Computed properties of Ba2ZnO2I2 (C2/m)

Ba2ZnO2I2 was derived from Sr2ZnO2I2 (C2/m; itself a constructed crystal) by replacing Sr by Ba.

The geometry is from r2SCAN (VASP, 520 eV cutoff) under symmetry constraints. Single-point runs followed with the hybrid HSE06 (VASP).

Computing times, on virtual CPUs of a shared Intel Xeon server
Method | k-points | One run
r2SCAN (VASP) | 6×6×4 | 4.7 min on 8 CPUs
MGGAC (VASP) | 6×6×4 | 13 min on 2 CPUs
DD-PBE0 (VASP) | 4×4×2 | 6.8 min on 8 CPUs
HSE06 (VASP) | 4×4×2 | 5.3 min on 12 CPUs
HSE06+BSE (VASP) | 6×6×4 | 41 min on 16 CPUs
One run is the wall time to compute the 7-atom cell from scratch, at fixed geometry with those k-points, plus any analysis of its bands, orbitals and charges, which differs between methods. One run of DD-PBE0 (VASP) leaves out the run for its permittivity. The time of a method with +BSE in its name includes its semilocal bands and screening, but not the run whose gap it borrows.

Spin-orbit coupling is left out of the properties listed below, though the crystal holds I. The formation energy's elemental references include the I2 molecule. For the thermal conductivity, force constants were fitted to randomly displaced supercells, with k-meshes of their own, for the phonons' Boltzmann equation with three-phonon, four-phonon and isotope scattering. The crystal is perfect, ordered and at its 0 K volume, and conduction and scattering by electrons are left out. With r2SCAN or PBEsol, half of about 90 measured crystals came within a fifth and nine in ten within a factor of 2, not counting the softest and most anharmonic, for which no value is given. Heat that tunnels between modes is added, by Wigner's formula. Where no program gave Born charges under r2SCAN, PBEsol's were used, which in eleven tests changed a value by up to 4%. A random alloy can conduct several times less than an ordered one, and tens of times less if its masses differ widely. A learned potential lacks long-range dipole forces, and is typically 10 to 25% from DFT.

The crystal is monoclinic (C2/m). Its primitive cell in POSCAR format:
Ba2ZnO2I2
1.0
6.0981 -2.1999 -0.0108
6.0981 2.1999 -0.0108
-4.7377 0 7.318
O Zn Ba I
2 1 2 2
Direct
0.1669 0.1669 0.0569
0.8331 0.8331 0.9431
0 0 0
0.2044 0.2044 0.7836
0.7956 0.7956 0.2164
0.4299 0.4299 0.6533
0.5701 0.5701 0.3467

Method | Band gap (eV) | Formation energy (eV/atom) | Volume per atom (Å³) | Mean lattice thermal conductivity at 300 K (W/(m K))
r2SCAN | 4.15 | −2.301 | 28.02 | 1.45
HSE06 | 4.70 | n/a | n/a | n/a

In r2SCAN the gap is nearly direct; the valence edge is mainly I p and O p. Local-orbital PBEsol+D3(BJ) in the program SIESTA disagrees on the volume per atom, giving 25.47 Å³. Excitons were added by the Bethe-Salpeter equation (HSE06+BSE, in VASP), on PBEsol bands moved rigidly to the gap of HSE06. The equation's k-mesh and limited bands can put its refractive index 5% off, or 10% near the absorption edge. HSE06's gap is often 1 to 3 eV too narrow in a wide-gap crystal, and about 1 eV in a thin film, which puts the excitons too low by as much, and an index up to 15% too high. In HSE06+BSE, the mean refractive index at 589 nm is 2.21.

At 0 K, PBEsol in the program VASP finds no imaginary vibration at the zone centre.